Relaxed structures from a DFT study of S on Si's site next to Se on Si's site in Si (Fd-3m)

They can include metastable forms, forms that only their symmetry keeps from distorting, and reference structures, such as a clean host or a free molecule. Many lattices were held, and may come from another functional. Learned potentials proposed many of the starting structures, and made any amorphous part.

A supercell with the defect (1 S, 1 Se and 214 Si atoms), relaxed in r2SCAN:
216
Lattice="16.3327 0 0 0 0 16.3327 0 -16.3327 0" pbc="T T T"
Si 0.685 -15.652 0.68
Si 6.147 -15.685 0.67
Si 11.683 -15.54 0.707
Si 3.411 -12.942 0.682
Si 8.847 -12.926 0.68
Si 14.319 -12.903 0.682
Si 0.686 -10.203 0.685
Si 6.124 -10.212 0.683
Si 11.569 -10.204 0.68
Si 3.385 -7.504 0.689
Si 8.843 -7.49 0.685
Si 14.28 -7.477 0.682
Si 0.676 -4.765 0.683
Si 6.069 -4.819 0.708
Si 11.537 -4.741 0.67
Si 3.398 -2.046 0.685
Si 14.296 -2.041 0.68
S 8.546 -2.343 0.982
Si 4.782 -14.315 2.037
Si 10.201 -14.298 2.027
Si 15.653 -14.293 2.036
Si 2.045 -11.576 2.037
Si 7.484 -11.571 2.043
Si 12.928 -11.568 2.036
Si 4.757 -8.859 2.044
Si 10.206 -8.85 2.042
Si 15.645 -8.844 2.037
Si 2.029 -6.131 2.044
Si 12.907 -6.106 2.037
Si 15.651 -3.404 2.043
Si 2.038 -0.683 2.042
Si 12.924 -0.688 2.028
Si 7.473 -6.146 2.054
Si 10.187 -3.485 2.125
Si 4.743 -3.415 2.055
Si 7.403 -0.705 2.123
Si 3.403 -15.659 3.401
Si 8.857 -15.685 3.379
Si 14.283 -15.655 3.392
Si 0.681 -12.934 3.4
Si 6.129 -12.944 3.398
Si 11.566 -12.938 3.392
Si 3.399 -10.219 3.406
Si 8.844 -10.212 3.404
Si 14.287 -10.208 3.4
Si 0.669 -7.49 3.406
Si 6.113 -7.503 3.414
Si 11.562 -7.485 3.401
Si 3.385 -4.775 3.414
Si 14.277 -4.759 3.398
Si 0.676 -2.044 3.404
Si 11.538 -2.031 3.381
Si 8.82 -4.819 3.458
Si 6.069 -2.069 3.458
Si 7.49 -14.315 4.744
Si 12.907 -3.398 4.745
Si 2.042 -14.295 4.759
Si 12.927 -14.295 4.754
Si 4.766 -11.58 4.762
Si 10.208 -11.574 4.759
Si 15.652 -11.569 4.757
Si 2.038 -8.85 4.763
Si 7.484 -8.859 4.77
Si 12.926 -8.846 4.759
Si 10.207 -6.152 4.791
Si 4.759 -6.13 4.769
Si 15.641 -6.123 4.762
Si 2.029 -3.405 4.77
Si 7.473 -3.415 4.784
Si 4.736 -0.681 4.791
Si 10.209 -0.68 4.769
Si 15.648 -0.681 4.759
Si 0.68 -15.657 6.12
Si 6.126 -15.66 6.124
Si 11.571 -15.651 6.125
Si 3.402 -12.937 6.125
Si 8.845 -12.942 6.116
Si 14.29 -12.931 6.117
Si 0.678 -10.21 6.124
Si 6.121 -10.219 6.128
Si 11.564 -10.209 6.12
Si 3.397 -7.491 6.13
Si 8.839 -7.504 6.143
Si 14.284 -7.486 6.125
Si 0.669 -4.767 6.129
Si 6.113 -4.775 6.142
Si 11.562 -4.762 6.124
Si 3.385 -2.05 6.143
Si 8.843 -2.046 6.129
Si 14.28 -2.044 6.116
Si 4.768 -14.295 7.485
Si 10.21 -14.291 7.482
Si 15.656 -14.288 7.476
Si 2.044 -11.57 7.483
Si 7.49 -11.576 7.482
Si 12.933 -11.565 7.476
Si 4.764 -8.85 7.489
Si 10.21 -8.852 7.491
Si 15.652 -8.844 7.483
Si 2.038 -6.124 7.489
Si 7.484 -6.131 7.498
Si 12.926 -6.12 7.485
Si 4.757 -3.405 7.498
Si 10.206 -3.403 7.489
Si 15.645 -3.398 7.483
Si 2.037 -0.678 7.491
Si 7.485 -0.683 7.489
Si 12.931 -0.679 7.482
Si 3.407 -15.657 8.847
Si 8.847 -15.652 8.843
Si 14.298 -15.651 8.835
Si 0.684 -12.931 8.844
Si 6.127 -12.934 8.847
Si 11.57 -12.924 8.835
Si 3.403 -10.21 8.849
Si 8.843 -10.203 8.841
Si 14.29 -10.205 8.844
Si 0.678 -7.485 8.849
Si 11.564 -7.481 8.848
Si 14.287 -4.761 8.847
Si 0.686 -2.046 8.841
Si 11.569 -2.041 8.843
Si 6.121 -7.489 8.858
Si 3.399 -4.767 8.858
Si 8.844 -4.765 8.851
Si 6.124 -2.044 8.851
Si 2.051 -14.288 10.203
Si 7.491 -14.293 10.207
Si 12.941 -14.28 10.19
Si 4.77 -11.569 10.208
Si 10.214 -11.551 10.19
Si 15.657 -11.564 10.203
Si 2.044 -8.844 10.208
Si 7.49 -8.843 10.215
Si 12.933 -8.837 10.204
Si 4.766 -6.123 10.219
Si 10.208 -6.12 10.212
Si 15.652 -6.118 10.208
Si 2.045 -3.398 10.215
Si 7.484 -3.404 10.209
Si 12.928 -3.397 10.207
Si 4.768 -0.681 10.212
Si 10.211 -0.678 10.201
Si 15.67 -0.674 10.19
Si 11.58 -15.641 11.546
Si 8.846 -12.903 11.541
Si 14.319 -2.043 11.541
Si 0.692 -15.651 11.562
Si 6.135 -15.655 11.577
Si 3.411 -12.931 11.57
Si 14.295 -12.926 11.565
Si 0.683 -10.205 11.57
Si 6.127 -10.208 11.573
Si 11.57 -10.196 11.562
Si 3.402 -7.486 11.576
Si 8.845 -7.476 11.581
Si 14.29 -7.478 11.57
Si 0.68 -4.761 11.573
Si 6.129 -4.759 11.583
Si 11.566 -4.753 11.577
Si 3.411 -2.043 11.581
Si 8.847 -2.041 11.564
Si 4.773 -14.294 12.933
Si 15.67 -14.28 12.919
Si 10.238 -14.234 12.873
Si 2.051 -11.565 12.927
Si 7.491 -11.568 12.932
Si 12.941 -11.551 12.919
Si 4.768 -8.846 12.933
Si 10.21 -8.843 12.929
Si 15.656 -8.837 12.927
Si 2.042 -6.12 12.933
Si 12.927 -6.115 12.933
Si 10.201 -3.388 12.937
Si 15.653 -3.397 12.932
Si 2.045 -0.679 12.929
Si 7.499 -0.688 12.936
Si 12.988 -0.65 12.873
Si 7.49 -6.105 12.954
Si 4.782 -3.398 12.953
Si 8.819 -15.539 14.177
Si 11.682 -2.067 14.178
Si 3.402 -15.65 14.289
Si 14.314 -15.641 14.28
Si 0.693 -12.923 14.29
Si 6.135 -12.938 14.294
Si 11.58 -12.908 14.28
Si 3.407 -10.209 14.296
Si 8.848 -10.204 14.291
Si 14.298 -10.196 14.29
Si 0.68 -7.481 14.296
Si 6.126 -7.485 14.298
Si 11.571 -7.486 14.289
Si 3.403 -4.762 14.298
Si 14.283 -4.753 14.294
Si 8.857 -4.74 14.324
Si 0.685 -2.041 14.291
Si 6.146 -2.031 14.323
Se 10.377 -0.512 15.483
Si 12.988 -14.234 15.622
Si 10.211 -11.563 15.649
Si 15.67 -11.551 15.646
Si 2.037 -8.852 15.65
Si 15.659 -0.678 15.649
Si 2.045 -14.291 15.65
Si 7.5 -14.298 15.659
Si 4.768 -11.574 15.652
Si 7.485 -8.85 15.654
Si 12.931 -8.843 15.651
Si 4.736 -6.152 15.653
Si 10.208 -6.13 15.652
Si 15.648 -6.12 15.652
Si 7.403 -3.483 15.676
Si 2.038 -3.403 15.654
Si 12.923 -3.388 15.659
Si 4.757 -0.68 15.651
